Relaxed structures from a DFT study of the aqueous cleavage of the Zn-O bond of Zn(OH)(H2O)2-OZn(OH)(H2O)2 (a cluster model of an oxide of In, Ga, Zn or Sn, such as IGZO or ITO) by H2O2 (keeping its O-O bond); 3 further explicit waters

They can include metastable forms and fragments. Learned potentials proposed many of the starting structures.

The reactants' complex (18 H, 12 O and 2 Zn atoms, singlet), relaxed in B3LYP-D4 in a continuum of water:
32
pbc="F F F"
O -1.064 -2.99 0.885
Zn -1.273 -1.265 0.054
O -3.195 -0.429 0.277
O -0.753 -0.899 -1.792
O -0.293 0.082 1.192
Zn 1.41 0.71 0.372
O 2.069 2.347 1.124
O 0.742 1.192 -1.514
O 2.457 -0.993 0.09
O 0.358 4.152 0.343
O -0.518 3.486 -0.593
O 1.6 -2.024 -2.224
O 1.424 -2.808 1.738
O -2.105 1.993 0.997
H -1.18 -3.704 0.241
H -3.736 -0.449 -0.529
H -3.058 0.527 0.491
H -1.473 -0.98 -2.432
H 2.125 -1.692 0.729
H 2.952 2.563 0.791
H 0.246 2.032 -1.37
H 0.069 0.471 -1.747
H 2.233 -1.364 -0.813
H -0.148 -0.263 2.085
H 1.039 3.437 0.609
H -1.175 3.026 0
H 1.992 -1.628 -3.016
H 0.676 -1.637 -2.159
H 0.479 -2.951 1.408
H 1.847 -3.679 1.709
H -2.376 2.394 1.836
H -1.371 1.345 1.218

The products' complex (18 H, 12 O and 2 Zn atoms, singlet), relaxed in B3LYP-D4 in a continuum of water:
32
pbc="F F F"
O -3.673 -2.295 1.602
Zn -2.226 -1.613 0.565
O -2.465 0.257 -0.168
O -0.569 -1.537 1.746
O -1.67 -2.667 -1.058
Zn 1.015 -0.288 -1.347
O 2.69 0.473 -2.297
O -0.287 1.167 -1.23
O 0.454 -1.965 -2.162
O 1.521 -0.8 0.52
O 2.118 0.26 1.319
O -2.358 1.853 2.028
O 4.128 1.232 -0.214
O 0.205 2.177 1.119
H -4.49 -2.306 1.084
H 3.458 0.875 0.427
H -1.64 0.608 -0.654
H 0.593 3.064 1.092
H -0.683 -0.96 2.516
H 3.15 -0.182 -2.846
H 0.296 -1.223 1.267
H -0.365 1.706 -2.029
H -0.768 -2.384 -1.542
H 0.296 -1.863 -3.112
H -2.572 0.871 0.603
H 1.426 0.977 1.328
H -1.425 2.087 1.8
H -2.841 2.693 2.026
H 4.938 0.725 -0.048
H -1.618 -3.622 -0.901
H 3.346 0.761 -1.594
H 0.018 1.919 0.159

An intermediate (18 H, 12 O and 2 Zn atoms, singlet), relaxed in B3LYP-D4 in a continuum of water:
32
pbc="F F F"
O 1.673 -1.627 -0.322
Zn 0.421 -0.94 -1.618
O 1.303 0.384 -2.909
O -0.676 -2.333 -2.593
O -0.882 0.183 -0.632
Zn -0.773 -0.187 1.349
O -1.833 1.051 2.366
O 1.26 0.12 1.577
O 1.597 2.752 0.977
O 0.274 -2.89 1.6
O -0.987 -2.16 1.475
O -2.141 -3.17 -0.623
O 0.371 2.434 -1.503
O -0.602 3.365 2.38
H 2.496 -1.984 -0.683
H -0.229 1.739 -1.129
H 0.944 0.382 -3.812
H -1.265 -2.756 -1.88
H -0.154 -3.053 -2.984
H -1.997 0.728 3.263
H 0.937 2.669 -0.734
H 1.654 -0.472 0.87
H 2.364 3.26 1.282
H 0.817 3.074 1.511
H -1.692 -2.796 0.211
H 1.073 1.279 -2.515
H -2.192 -4.128 -0.49
H -1.785 0.077 -0.965
H 0.83 -2.533 0.851
H 1.497 1.054 1.348
H -1.106 2.486 2.393
H -1.193 3.993 1.937
